Relaxed surfaces of InTi2Te2O (P4/mmm)

Miller indices refer to the conventional cell with roughly a = 4.1 Å, c = 8.0 Å. A slab's termination, or an adsorbate's site, needn't be the most stable one. Unless it was free, the lattice is the bulk crystal's, which may come from another functional.

A (001) slab (8 In, 8 O, 16 Te and 16 Ti atoms), relaxed in r2SCAN:
48
Lattice="5.7356 0 0 0 11.7283 0 0 0 31.296" pbc="T T F"
In 0 2.932 7.937
In 0 8.796 7.937
Te 0 0 9.483
Te 2.868 2.932 9.465
Te 0 5.864 9.483
Te 2.868 8.796 9.465
O 2.868 0 11.515
Ti 1.448 1.48 11.498
Ti 4.287 1.48 11.498
O 0 2.932 11.478
Ti 1.448 4.384 11.498
Ti 4.287 4.384 11.498
O 2.868 5.864 11.515
Ti 1.448 7.344 11.498
Ti 4.287 7.344 11.498
O 0 8.796 11.478
Ti 1.448 10.248 11.498
Ti 4.287 10.248 11.498
Te 0 0 13.51
Te 2.868 2.932 13.533
Te 0 5.864 13.51
Te 2.868 8.796 13.533
In 0 2.932 15.616
In 0 8.796 15.616
In 2.868 0 15.65
In 2.868 5.864 15.65
Te 0 0 17.792
Te 2.868 2.932 17.771
Te 0 5.864 17.792
Te 2.868 8.796 17.771
O 2.868 0 19.828
Ti 1.438 1.489 19.801
Ti 4.297 1.489 19.801
O 0 2.932 19.79
Ti 1.438 4.375 19.801
Ti 4.297 4.375 19.801
O 2.868 5.864 19.828
Ti 1.438 7.354 19.801
Ti 4.297 7.354 19.801
O 0 8.796 19.79
Ti 1.438 10.239 19.801
Ti 4.297 10.239 19.801
Te 0 0 21.81
Te 2.868 2.932 21.839
Te 0 5.864 21.81
Te 2.868 8.796 21.839
In 2.868 0 23.346
In 2.868 5.864 23.346

A (112) slab (12 In, 12 O, 24 Te and 24 Ti atoms, net moment 0.1 μB), relaxed in r2SCAN with the first 28 atoms held:
72
Lattice="10.0873 0 0 0 11.7283 0 0 0 28.8546" pbc="T T F"
In 8.609 0 12.068
O 3.565 2.932 12.068
In 8.609 5.864 12.068
O 3.565 8.796 12.068
Te 5.221 0 13.213
Te 5.221 5.864 13.213
Ti 2.744 1.487 13.256
Te 0.261 2.932 13.271
Ti 2.744 4.377 13.256
Ti 2.744 7.351 13.256
Te 0.261 8.796 13.271
Ti 2.744 10.242 13.256
O 1.934 0 14.427
In 6.978 2.932 14.427
O 1.934 5.864 14.427
In 6.978 8.796 14.427
Te 8.735 0 15.642
Ti 1.125 1.487 15.598
Te 3.607 2.932 15.584
Ti 1.125 4.377 15.598
Te 8.735 5.864 15.642
Ti 1.125 7.351 15.598
Te 3.607 8.796 15.584
Ti 1.125 10.242 15.598
In 5.347 0 16.786
O 0.304 2.932 16.786
In 5.347 5.864 16.786
O 0.304 8.796 16.786
Te 6.575 11.466 6.552
Te 8.439 5.291 7.775
O 6.711 8.347 8.037
In 8.531 2.368 8.053
Te 3.808 2.939 8.417
Te 3.317 8.786 8.627
Ti 5.82 9.871 8.633
Ti 5.973 1.226 8.661
Ti 6.161 4.239 8.816
In 8.993 11.277 8.779
Ti 6.976 7.064 9.231
In 9.938 8.287 9.358
O 5.502 5.854 9.796
O 5.185 11.595 9.758
Ti 4.453 7.41 10.802
Ti 4.334 1.438 10.904
Ti 4.414 4.406 10.904
Te 2.002 5.879 10.903
Ti 4.241 10.238 10.868
Te 1.875 0.04 10.955
Te 6.88 2.794 10.985
Te 6.834 8.966 11.185
Te 7.122 3.102 17.669
Te 1.993 5.905 17.9
Te 7.076 8.658 17.87
Te 1.866 0.015 17.952
Ti 9.715 4.374 17.987
Ti 9.622 7.302 17.951
Ti 9.541 10.27 17.95
Ti 9.503 1.546 18.053
O 8.77 5.731 19.096
O 8.454 11.719 19.059
In 4.018 2.423 19.496
Ti 6.98 1.2 19.624
Ti 7.795 10.103 20.039
In 4.963 5.413 20.076
Te 0.551 2.922 20.227
Ti 8.136 4.007 20.222
Ti 7.983 7.09 20.194
Te 0.06 8.803 20.438
O 7.245 2.483 20.817
In 5.425 8.232 20.801
Te 5.517 11.155 21.08
Te 7.381 5.602 22.302

A (102) slab (16 In, 16 O, 32 Te and 32 Ti atoms), relaxed in r2SCAN with the first 28 atoms held:
96
Lattice="14.367 0 0 4.7927 13.3219 0 0 0 26.3814" pbc="T T F"
Ti 13.148 1.452 11.72
Ti 10.788 4.753 11.73
Ti 8.361 8.113 11.72
Ti 6.001 11.414 11.73
Te 8.412 5.598 13.14
Te 17.992 12.258 13.14
Ti 1.208 0.579 13.199
Te 3.563 2.225 13.211
In 7.178 2.241 13.183
O 14.361 2.241 13.183
Te 10.793 2.258 13.154
Ti 13.148 3.904 13.167
Te 15.524 5.546 13.226
In 4.784 5.572 13.183
O 11.968 5.572 13.183
Ti 10.788 7.24 13.199
Te 6.006 8.919 13.154
O 9.574 8.902 13.183
Te 13.143 8.886 13.211
In 16.758 8.902 13.183
Ti 8.361 10.565 13.167
O 7.181 12.233 13.183
Te 10.737 12.207 13.226
In 14.364 12.233 13.183
Ti 1.208 3.03 14.646
Ti 13.148 6.391 14.636
Ti 10.788 9.691 14.646
Ti 8.361 13.052 14.636
Te 8.009 5.398 7.348
Te 17.589 12.059 7.348
Te 10.414 2.045 7.354
Te 5.626 8.706 7.354
In 13.592 1.818 7.507
In 8.805 8.479 7.507
In 11.173 5.153 7.552
In 6.386 11.814 7.552
Ti 8.36 3.121 9
Ti 5.969 6.468 9.018
Ti 3.572 9.782 9
Ti 15.549 13.129 9.018
Te 8.322 0.551 10.202
Te 5.913 3.888 10.202
Te 13.102 3.901 10.25
Te 3.534 7.212 10.202
Te 15.493 10.549 10.202
Te 8.315 10.562 10.25
Te 1.12 0.571 10.278
O 11.94 0.587 10.301
Ti 10.722 2.241 10.28
O 9.563 3.928 10.316
Ti 8.328 5.556 10.269
O 7.153 7.248 10.301
Te 10.7 7.232 10.278
Ti 5.935 8.902 10.28
O 4.776 10.589 10.316
Ti 17.907 12.217 10.269
In 4.789 0.622 10.547
In 2.418 3.982 10.541
In 14.369 7.283 10.547
In 11.998 10.643 10.541
In 12.279 0.735 15.793
In 9.856 4.04 15.808
In 7.491 7.396 15.793
In 5.069 10.701 15.808
O 4.793 0.525 16.055
Te 1.231 0.554 16.091
Ti 3.577 2.186 16.121
O 2.404 3.859 16.057
Te 13.211 3.895 16.065
Te 10.811 7.215 16.091
O 14.373 7.186 16.055
Ti 13.157 8.847 16.121
O 11.984 10.52 16.057
Te 8.424 10.556 16.065
Te 8.382 0.518 16.153
Te 5.977 3.834 16.168
Ti 15.578 5.531 16.153
Te 3.595 7.179 16.153
Te 15.557 10.495 16.168
Ti 10.791 12.192 16.153
Ti 3.548 4.645 17.548
Ti 13.128 11.306 17.548
Ti 5.977 1.294 17.561
Ti 15.557 7.955 17.561
Ti 8.292 0.32 18.904
Ti 5.914 3.679 18.928
Ti 3.505 6.981 18.904
Ti 15.494 10.339 18.928
O 7.143 2.145 18.985
Te 3.641 2.153 18.975
O 4.771 5.425 18.972
Te 15.592 5.473 18.991
Te 13.221 8.814 18.975
O 16.723 8.806 18.985
Te 10.805 12.133 18.991
O 14.351 12.086 18.972

A (100) slab (12 In, 12 O, 24 Te and 24 Ti atoms), relaxed in r2SCAN with the first 24 atoms held:
72
Lattice="8.298 0 0 0 16.4055 0 0 0 24.9799" pbc="T T F"
Te 2.034 0.091 11.457
Te 6.264 0.091 11.457
Ti 0 2.119 11.45
Te 2.013 4.192 11.457
Te 6.285 4.192 11.457
Ti 0 6.265 11.464
Te 2.034 8.294 11.457
Te 6.264 8.294 11.457
Ti 0 10.322 11.45
Te 2.013 12.395 11.457
Te 6.285 12.395 11.457
Ti 0 14.468 11.464
Ti 0 0.129 13.485
O 0 2.187 13.508
In 4.149 2.187 13.508
Ti 0 4.245 13.53
O 0 6.288 13.508
In 4.149 6.288 13.508
Ti 0 8.332 13.485
O 0 10.39 13.508
In 4.149 10.39 13.508
Ti 0 12.448 13.53
O 0 14.491 13.508
In 4.149 14.491 13.508
Te 1.886 0.061 7.225
Te 6.412 0.061 7.225
Te 1.921 4.172 7.217
Te 6.377 4.172 7.217
Te 1.886 8.264 7.225
Te 6.412 8.264 7.225
Te 1.921 12.375 7.217
Te 6.377 12.375 7.217
Ti 0 2.152 7.518
Ti 0 6.178 7.511
Ti 0 10.355 7.518
Ti 0 14.381 7.511
In 4.149 2.08 8.738
In 4.149 6.223 8.728
In 4.149 10.283 8.738
In 4.149 14.425 8.728
Ti 0 0.058 9.395
O 0 2.108 9.435
Ti 0 4.163 9.388
O 0 6.222 9.418
Ti 0 8.261 9.395
O 0 10.31 9.435
Ti 0 12.366 9.388
O 0 14.425 9.418
Te 2.038 0.176 15.61
Te 6.26 0.176 15.61
Ti 0 2.235 15.568
Te 2.061 4.283 15.62
Te 6.237 4.283 15.62
Ti 0 6.327 15.575
Te 2.038 8.379 15.61
Te 6.26 8.379 15.61
Ti 0 10.438 15.568
Te 2.061 12.486 15.62
Te 6.237 12.486 15.62
Ti 0 14.53 15.575
In 4.149 2.25 17.198
In 4.149 6.422 17.209
In 4.149 10.452 17.198
In 4.149 14.624 17.209
Ti 0 0.246 17.483
Ti 0 4.35 17.455
Ti 0 8.449 17.483
Ti 0 12.553 17.455
O 0 2.281 17.599
O 0 6.329 17.615
O 0 10.484 17.599
O 0 14.532 17.615

A (103) slab (20 In, 20 O, 40 Te and 40 Ti atoms), relaxed in r2SCAN with the first 48 atoms held:
120
Lattice="15.4696 0 0 -4.6388 15.736 0 0 0 27.8513" pbc="T T F"
Ti 12.757 1.551 11.94
In 4.454 3.498 11.936
Ti 11.62 5.446 11.932
In 3.294 7.432 11.936
Ti 10.437 9.419 11.94
In 2.134 11.366 11.936
Ti 9.301 13.314 11.932
In 0.975 15.3 11.936
Te 6.652 6.237 12.543
Te 4.332 14.105 12.543
Te 7.823 2.306 12.56
Te 5.503 10.174 12.56
O 11.125 1.094 13.083
Ti 10.565 3.059 13.07
O 9.965 5.028 13.083
Ti 9.366 6.997 13.095
O 8.806 8.962 13.083
Ti 8.246 10.927 13.07
O 7.646 12.896 13.083
Ti 7.047 14.865 13.095
Te 13.279 3.82 13.622
Te 12.108 7.751 13.605
Te 10.96 11.688 13.622
Te 9.789 15.619 13.605
Ti 9.494 0.638 14.225
In 1.167 2.624 14.229
Ti 8.311 4.611 14.233
In 0.008 6.558 14.229
Ti 7.174 8.506 14.225
In -1.152 10.492 14.229
Ti 5.991 12.479 14.233
In -2.312 14.426 14.229
Te 4.525 1.429 14.836
Te 2.206 9.297 14.836
Te 3.377 5.366 14.854
Te 1.057 13.234 14.854
O 7.839 0.22 15.376
Ti 7.239 2.189 15.388
O 6.679 4.154 15.376
Ti 6.119 6.119 15.363
O 5.52 8.088 15.376
Ti 4.92 10.057 15.388
O 4.36 12.022 15.376
Ti 3.8 13.987 15.363
Te 9.982 2.943 15.898
Te 8.833 6.88 15.915
Te 7.663 10.811 15.898
Te 6.514 14.748 15.915
In 13.164 1.581 7.648
In 11.992 5.507 7.59
In 10.845 9.449 7.648
In 9.672 13.375 7.59
Te 0.529 0.271 7.991
Te -0.624 4.242 7.998
Te -1.791 8.139 7.991
Te -2.944 12.11 7.998
Ti 0.595 2.436 9.826
Ti -1.725 10.304 9.826
Ti -0.578 6.359 9.852
Ti -2.898 14.227 9.852
In 9.245 0.555 10.128
In 8.107 4.474 10.14
In 6.926 8.423 10.128
In 5.788 12.342 10.14
Te 11.163 3.213 10.175
Te 10.006 7.145 10.212
Te 8.843 11.081 10.175
Te 7.687 15.014 10.212
Ti 15.078 0.066 10.814
O 14.415 1.996 10.802
Ti 13.922 3.982 10.814
O 13.274 5.936 10.799
Ti 12.758 7.934 10.814
O 12.095 9.864 10.802
Ti 11.603 11.85 10.814
O 10.955 13.804 10.799
Te 2.403 0.833 11.302
Te 1.232 4.776 11.304
Te 0.084 8.701 11.302
Te -1.087 12.644 11.304
In 13.119 1.708 16.212
In 11.936 5.618 16.191
In 10.8 9.576 16.212
In 9.616 13.486 16.191
Ti 5.081 3.719 16.555
Ti 3.902 7.676 16.561
Ti 2.762 11.587 16.555
Ti 1.583 15.544 16.561
Te 1.214 0.56 17.176
Te 0.044 4.486 17.158
Te -1.105 8.428 17.176
Te -2.275 12.354 17.158
O 3.39 3.28 17.598
O 2.229 7.218 17.598
O 1.071 11.148 17.598
O -0.091 15.086 17.598
Ti 4.011 1.327 17.683
Ti 2.826 5.249 17.698
Ti 1.691 9.195 17.683
Ti 0.506 13.117 17.698
Te 6.692 2.068 18.183
Te 5.534 6 18.159
Te 4.372 9.936 18.183
Te 3.214 13.868 18.159
Ti 1.786 2.884 18.818
Ti 0.653 6.786 18.809
Ti -0.533 10.752 18.818
Ti -1.666 14.654 18.809
Ti 0.836 0.538 19.915
O 0.175 2.395 19.946
Ti -0.296 4.496 19.896
O -0.99 6.382 19.939
Ti -1.483 8.406 19.915
O -2.144 10.263 19.946
Ti -2.615 12.364 19.896
O -3.309 14.25 19.939
Te 3.429 1.215 20.468
Te 2.292 5.153 20.483
Te 1.11 9.083 20.468
Te -0.028 13.021 20.483

A (312) slab (20 In, 20 O, 40 Te and 40 Ti atoms), relaxed in r2SCAN with the first 48 atoms held:
120
Lattice="13.0557 0 0 -2.5197 17.3774 0 0 0 26.4051" pbc="T T F"
O 5.382 2.673 11.041
In 1.488 7.018 11.041
O 10.65 11.362 11.041
In 6.756 15.707 11.041
Te 11.91 0.731 11.644
Te 4.122 9.42 11.644
Ti 3.449 2.87 11.673
Ti 9.986 2.864 11.655
Te 8.016 4.978 11.674
Ti 2.199 11.553 11.655
Ti 8.717 11.559 11.673
Te 0.229 13.666 11.674
O 1.488 3.055 12.271
In 10.65 7.4 12.271
O 6.756 11.744 12.271
In 2.863 16.088 12.271
Te 8.016 1.133 12.868
Ti 6.046 3.247 12.886
Ti 12.583 3.241 12.868
Te 4.122 5.38 12.898
Te 0.229 9.822 12.868
Ti 4.795 11.93 12.868
Ti 11.314 11.935 12.886
Te 9.39 14.068 12.898
O 10.65 3.437 13.501
In 6.756 7.782 13.501
O 2.863 12.126 13.501
In -1.031 16.47 13.501
Te 4.122 1.495 14.104
Ti 2.199 3.628 14.116
Ti 8.717 3.634 14.134
Te 0.229 5.742 14.134
Te 9.39 10.184 14.104
Ti 0.93 12.323 14.134
Ti 7.467 12.317 14.116
Te 5.497 14.43 14.134
O 6.756 3.819 14.731
In 2.863 8.164 14.731
O -1.031 12.508 14.731
In 8.13 16.852 14.731
Te 0.229 1.897 15.328
Ti 4.795 4.005 15.328
Ti 11.314 4.01 15.347
Te 5.497 10.586 15.328
Ti 3.526 12.699 15.347
Ti 10.063 12.693 15.328
Te 9.39 6.144 15.358
Te 1.603 14.832 15.358
Te 10.548 0.075 7.207
Te 2.761 8.764 7.207
In 0.585 6.588 7.422
In 5.853 15.277 7.422
In 10.069 4.439 7.491
In 2.281 13.128 7.491
O 3.804 1.643 7.635
O 9.072 10.331 7.635
Te 6.867 3.752 7.872
Te -0.921 12.441 7.872
Ti 8.66 1.664 8.231
Ti 2.056 1.829 8.221
Ti 0.872 10.353 8.231
Ti 7.324 10.517 8.221
O 0.177 1.951 8.58
O 5.445 10.639 8.58
Ti 4.836 2.07 9.081
Ti 10.104 10.759 9.081
Ti 11.375 1.967 9.156
Te -1.094 8.622 9.193
Ti 3.587 10.656 9.156
Te 4.174 17.311 9.193
Te 2.737 4.3 9.257
Te 8.005 12.989 9.257
In 5.73 6.133 9.63
In -2.058 14.822 9.63
O 9.361 2.166 9.871
O 1.574 10.855 9.871
Te 11.882 4.567 10.373
Te 4.094 13.256 10.373
Te 2.726 0.351 10.468
Ti 0.772 2.496 10.484
Ti 7.349 2.481 10.496
Te 7.994 9.04 10.468
Ti -0.439 11.17 10.496
Ti 6.04 11.185 10.484
O 2.844 4.16 15.935
O 8.112 12.849 15.935
Ti 0.906 4.4 16.478
Ti 7.482 4.38 16.529
Ti -0.306 13.068 16.529
Ti 6.174 13.089 16.478
Te 9.43 2.289 16.618
Te 1.642 10.978 16.618
Te 5.423 6.465 16.844
Te 10.691 15.154 16.844
In 11.848 8.247 16.942
In 4.06 16.936 16.942
In 2.902 0.768 17.19
O 12.043 4.536 17.233
In 8.17 9.456 17.19
O 4.255 13.225 17.233
Ti 3.289 4.733 17.754
Ti 10.071 4.917 17.755
Te 1.732 7.003 17.79
Ti 8.557 13.421 17.754
Ti 2.284 13.606 17.755
Te 7 15.691 17.79
Te 5.416 2.772 17.949
Te 10.684 11.461 17.949
In 12.009 1.086 18.193
In 4.221 9.775 18.193
O 8.228 4.858 18.384
O 0.441 13.546 18.384
Ti -0.028 5.212 18.752
Ti 5.24 13.901 18.752
Ti 6.489 5.069 18.938
Ti -1.299 13.758 18.938
Te 1.566 3.07 19.208
Te 6.834 11.758 19.208
Te 10.98 6.682 19.678
Te 3.192 15.371 19.678
